Relaxed surfaces of Zr4AlC3 (P63/mmc)

Miller indices refer to the conventional cell with roughly a = 3.3 Å, c = 25.5 Å. A slab's termination, or an adsorbate's site, needn't be the most stable one. Unless it was free, the lattice is the bulk crystal's, which may come from another functional.

A (0001) slab (2 Al, 6 C and 8 Zr atoms), relaxed in r2SCAN with the first 9 atoms held:
16
Lattice="3.3405 0 0 -1.6703 2.893 0 0 0 37.9261" pbc="T T F"
Zr 0 1.929 12.513
C 0 0 13.825
Zr 1.67 0.964 15.138
C 0 1.929 16.609
Zr 0 0 17.776
Al 1.67 0.964 20.15
Zr 0 0 22.524
C 0 1.929 23.691
Zr 1.67 0.964 25.163
Al 0 1.929 7.588
Zr 0 0 9.871
C 1.67 0.964 11.058
C 0 0 26.472
Zr 0 1.929 27.778
C 1.67 0.964 29.282
Zr 0 0 30.392

A (10-10) slab (8 Al, 24 C and 32 Zr atoms), relaxed in r2SCAN:
64
Lattice="3.3405 0 0 0 25.3003 0 0 0 31.3935" pbc="T T F"
Zr 1.67 16.598 8.715
Zr 1.67 21.352 8.715
Al 0 18.975 8.923
C 0 15.364 9.445
C 0 22.587 9.445
Zr 1.67 14.01 10.554
Zr 1.67 23.941 10.554
Al 1.67 18.975 11.036
C 0 0.005 11.385
C 0 12.645 11.385
Zr 0 16.629 11.428
Zr 0 21.322 11.428
Zr 1.67 1.266 12.391
Zr 1.67 11.384 12.391
C 1.67 15.37 12.37
C 1.67 22.58 12.37
C 0 2.763 13.289
C 0 9.887 13.289
Zr 0 13.995 13.337
Zr 0 23.955 13.337
Al 0 18.975 13.462
Zr 1.67 3.927 14.185
Zr 1.67 8.723 14.185
C 1.67 0.013 14.254
C 1.67 12.637 14.254
Zr 1.67 16.598 14.284
Zr 1.67 21.353 14.284
Zr 0 1.321 15.205
Zr 0 11.33 15.205
Al 0 6.325 15.342
C 0 15.427 15.259
C 0 22.523 15.259
C 1.67 2.777 16.135
C 1.67 9.873 16.135
Al 1.67 18.975 16.051
Zr 1.67 13.971 16.188
Zr 1.67 23.98 16.188
Zr 0 3.948 17.11
Zr 0 8.702 17.11
C 0 12.664 17.14
C 0 25.287 17.14
Zr 0 16.577 17.209
Zr 0 21.374 17.209
Al 1.67 6.325 17.931
Zr 1.67 1.345 18.056
Zr 1.67 11.305 18.056
C 1.67 15.414 18.104
C 1.67 22.537 18.104
C 0 2.72 19.023
C 0 9.93 19.023
Zr 0 13.916 19.002
Zr 0 24.035 19.002
Zr 1.67 3.979 19.965
Zr 1.67 8.672 19.965
C 1.67 12.655 20.008
C 1.67 25.295 20.008
Al 0 6.325 20.358
Zr 0 1.36 20.839
Zr 0 11.29 20.839
C 1.67 2.713 21.948
C 1.67 9.937 21.948
Al 1.67 6.325 22.47
Zr 0 3.948 22.678
Zr 0 8.702 22.678

A (10-11) slab (8 Al, 24 C and 32 Zr atoms), relaxed in r2SCAN with the first 42 atoms held:
64
Lattice="3.3405 0 0 1.6703 25.4651 0 0 0 31.4967" pbc="T T F"
Zr 1.67 0.537 11.93
Al 1.67 18.305 12.021
C 3.341 11.911 12.26
Zr 1.67 23.285 12.59
Zr 3.341 15.836 12.709
C 3.341 1.889 13.055
Zr 1.67 10.497 13.069
Zr 3.341 20.554 13.248
C 1.67 14.567 13.535
C 3.341 24.479 13.697
C 3.341 8.926 13.86
Zr 1.67 2.939 14.146
Zr 3.341 12.996 14.325
C 1.67 21.604 14.339
Zr 1.67 7.657 14.686
Zr 3.341 0.208 14.804
Al 3.341 17.976 14.895
C 1.67 11.582 15.134
Al 3.341 5.189 15.374
Zr 3.341 22.956 15.464
Zr 1.67 15.508 15.583
C 1.67 1.561 15.93
Zr 3.341 10.169 15.943
Zr 1.67 20.225 16.123
C 3.341 14.238 16.409
C 1.67 24.151 16.572
C 1.67 8.597 16.734
Zr 3.341 2.611 17.02
Zr 1.67 12.667 17.2
C 3.341 21.275 17.213
Zr 3.341 7.328 17.56
Zr 3.341 25.345 17.679
Al 1.67 17.647 17.769
C 3.341 11.254 18.009
Al 1.67 4.86 18.248
Zr 1.67 22.627 18.339
Zr 3.341 15.179 18.458
C 3.341 1.232 18.804
Zr 1.67 9.84 18.818
C 1.67 13.91 19.283
C 3.341 23.822 19.446
C 3.341 8.269 19.609
Zr 3.341 21.138 7.807
C 1.67 22.28 8.543
Al 3.341 18.552 9.582
Zr 3.341 23.554 9.837
Zr 1.67 16.101 9.923
Zr 1.67 20.862 10.438
C 3.341 14.848 10.633
C 1.67 24.838 10.796
C 3.341 22.011 11.493
Zr 1.67 13.355 11.584
Zr 1.67 2.329 19.894
Zr 3.341 12.333 20.001
Zr 1.67 6.964 20.427
Zr 1.67 25.089 20.433
Al 3.341 4.581 20.721
C 1.67 10.942 20.874
Zr 3.341 9.492 21.555
C 1.67 0.83 21.698
C 1.67 8.026 22.517
Zr 3.341 1.963 22.591
Al 1.67 4.346 22.831
Zr 3.341 6.724 23.135
